Relaxed structures: Pm-3m YMg(100) on Pm-3m FeNi3(100)

4 cells of YMg(100) on 5 of FeNi3(100), with [001] along [012]; the film is strained by +3.0% and +3.0% in the plane and −3.3% along its normal. The learned potential PET-MAD placed the film on the substrate, for up to three pairs of terminations. DFT then relaxed up to 6 Å on each side of the interface, with the rest of the substrate held and the rest of the film rigid, and the same atoms of each slab alone.

The interface (20 Fe, 16 Mg, 60 Ni and 16 Y atoms), relaxed in r2SCAN+rVV10:
112
Lattice="3.5046 7.0092 0 -7.0092 3.5046 0 0 0 40.32" pbc="T T F"
Fe 0 0 6.505
Ni -1.752 1.752 6.505
Fe -3.505 3.505 6.505
Fe 0 3.505 6.505
Ni -5.257 5.257 6.505
Ni -1.752 5.257 6.505
Ni 1.752 5.257 6.505
Fe -3.505 7.009 6.505
Fe 0 7.009 6.505
Ni -1.752 8.761 6.505
Ni -3.505 1.752 8.258
Ni 0 1.752 8.258
Ni -5.257 3.505 8.258
Ni -1.752 3.505 8.258
Ni 1.752 3.505 8.258
Ni -3.505 5.257 8.258
Ni 0 5.257 8.258
Ni -1.752 7.009 8.258
Ni 1.752 7.009 8.258
Ni -3.505 8.761 8.258
Fe 0 0 10.01
Ni -1.752 1.752 10.01
Fe -3.505 3.505 10.01
Fe 0 3.505 10.01
Ni -5.257 5.257 10.01
Ni -1.752 5.257 10.01
Ni 1.752 5.257 10.01
Fe -3.505 7.009 10.01
Fe 0 7.009 10.01
Ni -1.752 8.761 10.01
Ni -3.505 1.752 11.762
Ni 0 1.752 11.762
Ni -5.257 3.505 11.762
Ni -1.752 3.505 11.762
Ni 1.752 3.505 11.762
Ni -3.505 5.257 11.762
Ni 0 5.257 11.762
Ni -1.752 7.009 11.762
Ni 1.752 7.009 11.762
Ni -3.505 8.761 11.762
Fe 0 0 13.515
Ni -1.752 1.752 13.515
Fe -3.505 3.505 13.515
Fe 0 3.505 13.515
Ni -5.257 5.257 13.515
Ni -1.752 5.257 13.515
Ni 1.752 5.257 13.515
Fe -3.505 7.009 13.515
Fe 0 7.009 13.515
Ni -1.752 8.761 13.515
Ni 0.002 1.75 15.274
Ni -3.504 1.752 15.254
Ni -5.255 3.507 15.26
Ni -1.754 3.505 15.269
Ni 1.752 3.504 15.265
Ni -3.506 5.248 15.261
Ni 0.001 5.265 15.262
Ni -1.75 7.008 15.269
Ni 1.75 7.006 15.26
Ni -3.506 8.764 15.275
Fe 0 0.001 17.047
Ni -1.797 1.73 16.988
Fe 0.05 3.522 17.009
Ni -5.239 5.215 17.048
Ni -1.752 5.257 17.01
Ni 1.735 5.297 17.047
Fe -3.555 6.988 17.009
Ni -1.707 8.781 16.988
Fe -3.513 3.53 17.082
Fe 0.009 6.982 17.083
Ni -0.037 1.762 18.627
Ni -1.686 3.496 18.621
Ni -1.82 7.017 18.623
Ni -3.468 8.75 18.621
Ni -0.006 5.219 18.847
Ni -5.257 7.007 18.758
Ni -0.001 8.761 18.752
Ni -5.238 3.46 18.854
Ni -3.496 5.29 18.851
Ni 1.733 7.05 18.856
Y -2.726 3.476 20.873
Y 2.495 5.24 20.876
Y -5.982 5.258 20.879
Y -0.76 7.017 20.87
Mg -1.696 0.897 22.858
Mg -0.054 4.344 22.864
Mg -3.429 6.157 22.859
Mg -1.794 9.589 22.855
Y -2.649 3.491 24.643
Y 2.614 5.241 24.638
Y -6.099 5.253 24.639
Y -0.84 7.001 24.653
Mg 0.009 4.371 26.479
Mg -3.495 6.123 26.479
Mg 1.762 7.875 26.479
Mg -1.743 9.627 26.479
Y -2.619 3.494 28.316
Y -6.124 5.247 28.316
Y -0.867 6.999 28.316
Y -4.372 8.751 28.316
Mg 0.01 4.37 30.117
Mg -3.494 6.122 30.117
Mg 1.763 7.875 30.117
Mg -1.742 9.627 30.117
Y -2.619 3.492 31.964
Y -6.124 5.244 31.964
Y -0.867 6.997 31.964
Y -4.372 8.749 31.964
Mg 0.012 4.366 33.813
Mg -3.493 6.118 33.813
Mg 1.764 7.871 33.813
Mg -1.741 9.623 33.813

The strained slab of Pm-3m YMg(100) alone (16 Mg and 16 Y atoms), relaxed in r2SCAN+rVV10:
32
Lattice="3.5046 7.0092 0 -7.0092 3.5046 0 0 0 25.92" pbc="T T F"
Y -2.619 3.495 6.497
Y -6.123 5.248 6.498
Y -0.866 7.002 6.498
Y -4.37 8.754 6.498
Mg 0.009 4.372 8.251
Mg -3.494 6.124 8.252
Mg 1.762 7.877 8.253
Mg -1.742 9.629 8.254
Y -2.619 3.497 10.11
Y -6.123 5.248 10.109
Y -0.867 7.001 10.11
Y -4.371 8.752 10.109
Mg 0.01 4.372 11.996
Mg -3.495 6.124 11.996
Mg 1.762 7.877 11.996
Mg -1.742 9.629 11.996
Y -2.619 3.496 13.834
Y -6.123 5.248 13.834
Y -0.866 7 13.834
Y -4.371 8.753 13.834
Mg 0.011 4.372 15.635
Mg -3.494 6.124 15.635
Mg 1.763 7.876 15.635
Mg -1.741 9.629 15.635
Y -2.619 3.493 17.482
Y -6.124 5.246 17.482
Y -0.867 6.998 17.482
Y -4.371 8.75 17.482
Mg 0.012 4.367 19.33
Mg -3.492 6.12 19.33
Mg 1.764 7.872 19.33
Mg -1.74 9.624 19.33

The interface (20 Fe, 16 Mg, 60 Ni and 16 Y atoms), relaxed in r2SCAN+rVV10:
112
Lattice="3.5046 7.0092 0 -7.0092 3.5046 0 0 0 40.96" pbc="T T F"
Ni -3.505 1.752 6.755
Ni 0 1.752 6.755
Ni -5.257 3.505 6.755
Ni -1.752 3.505 6.755
Ni 1.752 3.505 6.755
Ni -3.505 5.257 6.755
Ni 0 5.257 6.755
Ni -1.752 7.009 6.755
Ni 1.752 7.009 6.755
Ni -3.505 8.761 6.755
Fe 0 0 8.508
Ni -1.752 1.752 8.508
Fe -3.505 3.505 8.508
Fe 0 3.505 8.508
Ni -5.257 5.257 8.508
Ni -1.752 5.257 8.508
Ni 1.752 5.257 8.508
Fe -3.505 7.009 8.508
Fe 0 7.009 8.508
Ni -1.752 8.761 8.508
Ni -3.505 1.752 10.26
Ni 0 1.752 10.26
Ni -5.257 3.505 10.26
Ni -1.752 3.505 10.26
Ni 1.752 3.505 10.26
Ni -3.505 5.257 10.26
Ni 0 5.257 10.26
Ni -1.752 7.009 10.26
Ni 1.752 7.009 10.26
Ni -3.505 8.761 10.26
Fe 0 0 12.012
Ni -1.752 1.752 12.012
Fe -3.505 3.505 12.012
Fe 0 3.505 12.012
Ni -5.257 5.257 12.012
Ni -1.752 5.257 12.012
Ni 1.752 5.257 12.012
Fe -3.505 7.009 12.012
Fe 0 7.009 12.012
Ni -1.752 8.761 12.012
Ni -3.505 1.752 13.765
Ni 0 1.752 13.765
Ni -5.257 3.505 13.765
Ni -1.752 3.505 13.765
Ni 1.752 3.505 13.765
Ni -3.505 5.257 13.765
Ni 0 5.257 13.765
Ni -1.752 7.009 13.765
Ni 1.752 7.009 13.765
Ni -3.505 8.761 13.765
Ni -1.761 1.748 15.517
Fe -3.494 3.497 15.52
Fe -0.007 3.497 15.517
Ni -5.257 5.254 15.511
Ni -1.755 5.254 15.513
Ni 1.754 5.263 15.505
Fe -3.505 7.012 15.513
Fe -0.003 7.019 15.534
Ni -1.749 8.76 15.517
Fe -3.506 10.51 15.526
Ni -5.242 3.489 17.235
Ni 0.001 5.231 17.216
Ni -3.497 5.262 17.243
Ni -5.241 7.024 17.242
Ni -0.028 1.778 17.258
Ni -1.782 3.472 17.3
Ni -1.776 7.028 17.268
Ni 1.768 7.015 17.286
Ni -3.513 8.752 17.276
Ni 0.01 8.754 17.323
Fe -6.922 3.609 18.94
Ni -1.775 5.239 18.907
Ni -5.243 5.308 18.859
Fe 0.025 6.854 18.914
Fe -0.01 3.571 19.046
Ni 1.793 5.221 19.001
Ni -1.792 8.752 19.012
Fe -3.664 3.504 19.139
Ni -1.78 1.733 19.169
Fe -3.433 6.96 19.235
Y -1.952 4.316 21.321
Y -5.614 5.911 21.309
Y -0.439 8.068 21.299
Y -4.008 9.342 21.325
Mg -2.995 6.87 23.244
Mg -1.247 1.601 23.259
Mg -4.762 3.44 23.306
Mg 0.485 5.194 23.318
Y -2.137 4.254 25.067
Y -5.644 6.058 25.07
Y -0.386 7.785 25.06
Y -3.865 9.526 25.061
Mg -1.256 1.648 26.897
Mg -4.761 3.401 26.897
Mg 0.496 5.153 26.897
Mg -3.009 6.905 26.897
Y -2.133 4.277 28.735
Y -5.637 6.029 28.735
Y -0.38 7.782 28.735
Y -3.885 9.534 28.735
Mg -1.255 1.648 30.536
Mg -4.76 3.4 30.536
Mg 0.497 5.153 30.536
Mg -3.008 6.905 30.536
Y -2.133 4.274 32.383
Y -5.638 6.027 32.383
Y -0.381 7.779 32.383
Y -3.885 9.531 32.383
Mg -1.254 1.644 34.231
Mg -4.759 3.396 34.231
Mg 0.498 5.149 34.231
Mg -3.006 6.901 34.231

The interface (20 Fe, 16 Mg, 60 Ni and 16 Y atoms), relaxed in r2SCAN+rVV10:
112
Lattice="3.5046 7.0092 0 -7.0092 3.5046 0 0 0 40.32" pbc="T T F"
Fe 0 0 7.148
Ni -1.752 1.752 7.148
Fe -3.505 3.505 7.148
Fe 0 3.505 7.148
Ni -5.257 5.257 7.148
Ni -1.752 5.257 7.148
Ni 1.752 5.257 7.148
Fe -3.505 7.009 7.148
Fe 0 7.009 7.148
Ni -1.752 8.761 7.148
Ni -3.505 1.752 8.901
Ni 0 1.752 8.901
Ni -5.257 3.505 8.901
Ni -1.752 3.505 8.901
Ni 1.752 3.505 8.901
Ni -3.505 5.257 8.901
Ni 0 5.257 8.901
Ni -1.752 7.009 8.901
Ni 1.752 7.009 8.901
Ni -3.505 8.761 8.901
Fe 0 0 10.653
Ni -1.752 1.752 10.653
Fe -3.505 3.505 10.653
Fe 0 3.505 10.653
Ni -5.257 5.257 10.653
Ni -1.752 5.257 10.653
Ni 1.752 5.257 10.653
Fe -3.505 7.009 10.653
Fe 0 7.009 10.653
Ni -1.752 8.761 10.653
Ni -3.505 1.752 12.405
Ni 0 1.752 12.405
Ni -5.257 3.505 12.405
Ni -1.752 3.505 12.405
Ni 1.752 3.505 12.405
Ni -3.505 5.257 12.405
Ni 0 5.257 12.405
Ni -1.752 7.009 12.405
Ni 1.752 7.009 12.405
Ni -3.505 8.761 12.405
Fe 0 0 14.158
Ni -1.752 1.752 14.158
Fe -3.505 3.505 14.158
Fe 0 3.505 14.158
Ni -5.257 5.257 14.158
Ni -1.752 5.257 14.158
Ni 1.752 5.257 14.158
Fe -3.505 7.009 14.158
Fe 0 7.009 14.158
Ni -1.752 8.761 14.158
Ni 0.003 1.748 15.909
Ni -5.26 3.505 15.907
Ni -1.752 3.504 15.902
Ni -3.507 5.259 15.909
Ni -0.002 5.261 15.906
Ni -5.253 7.008 15.907
Ni -1.758 7.007 15.907
Ni 1.758 7.01 15.907
Ni -3.505 8.761 15.898
Ni 0.002 8.756 15.906
Ni 1.78 5.26 17.633
Ni -1.78 8.756 17.633
Ni -1.748 1.744 17.657
Fe -6.999 3.51 17.71
Fe -3.489 3.494 17.656
Fe -0.016 3.512 17.656
Ni -5.257 5.255 17.666
Ni -1.757 5.262 17.658
Fe -3.515 7 17.71
Fe 0 7.008 17.686
Ni -1.752 3.502 19.348
Ni 0.082 5.27 19.342
Ni -0.081 8.744 19.342
Ni 0.01 1.778 19.395
Ni -5.152 3.5 19.368
Ni 1.648 3.505 19.367
Ni -3.515 5.227 19.396
Ni -1.753 7.021 19.391
Ni 1.753 6.995 19.391
Ni -3.505 8.759 19.375
Mg -2.044 1.801 21.12
Mg -6.718 3.484 21.125
Mg -1.465 5.204 21.118
Mg -3.797 7.025 21.125
Y 1.381 5.874 22.032
Y -1.385 8.139 22.037
Y 0.363 2.862 22.116
Y -3.868 4.144 22.126
Mg -2.473 1.736 24.101
Mg -6.306 3.479 24.116
Mg -1.036 5.269 24.1
Mg -4.216 7.032 24.116
Y -0.003 2.627 25.969
Y -3.508 4.379 25.969
Y 1.749 6.131 25.969
Y -1.755 7.883 25.969
Mg -2.632 1.75 27.807
Mg -6.136 3.503 27.807
Mg -0.879 5.255 27.807
Mg -4.384 7.007 27.807
Y -0.005 2.627 29.637
Y -3.51 4.38 29.637
Y 1.747 6.132 29.637
Y -1.757 7.884 29.637
Mg -2.629 1.752 31.467
Mg -6.134 3.505 31.467
Mg -0.877 5.257 31.467
Mg -4.381 7.009 31.467
Y -0.002 2.625 33.211
Y -3.507 4.377 33.211
Y 1.75 6.13 33.211
Y -1.755 7.882 33.211

The strained slab of Pm-3m YMg(100) alone (16 Mg and 16 Y atoms), relaxed in r2SCAN+rVV10:
32
Lattice="3.5046 7.0092 0 -7.0092 3.5046 0 0 0 25.92" pbc="T T F"
Mg -2.638 1.757 6.483
Mg -6.143 3.509 6.483
Mg -0.886 5.261 6.483
Mg -4.39 7.014 6.483
Y -0.01 2.633 8.396
Y -3.514 4.385 8.396
Y 1.742 6.138 8.396
Y -1.762 7.89 8.396
Mg -2.638 1.757 10.265
Mg -6.143 3.509 10.265
Mg -0.886 5.262 10.265
Mg -4.391 7.014 10.265
Y -0.01 2.633 12.088
Y -3.515 4.386 12.088
Y 1.742 6.138 12.088
Y -1.763 7.89 12.088
Mg -2.639 1.757 13.925
Mg -6.143 3.51 13.925
Mg -0.886 5.262 13.925
Mg -4.391 7.014 13.925
Y -0.012 2.634 15.755
Y -3.517 4.387 15.755
Y 1.74 6.139 15.755
Y -1.764 7.891 15.755
Mg -2.636 1.759 17.585
Mg -6.141 3.512 17.585
Mg -0.884 5.264 17.585
Mg -4.389 7.016 17.585
Y -0.01 2.632 19.328
Y -3.514 4.384 19.328
Y 1.743 6.136 19.328
Y -1.762 7.889 19.328
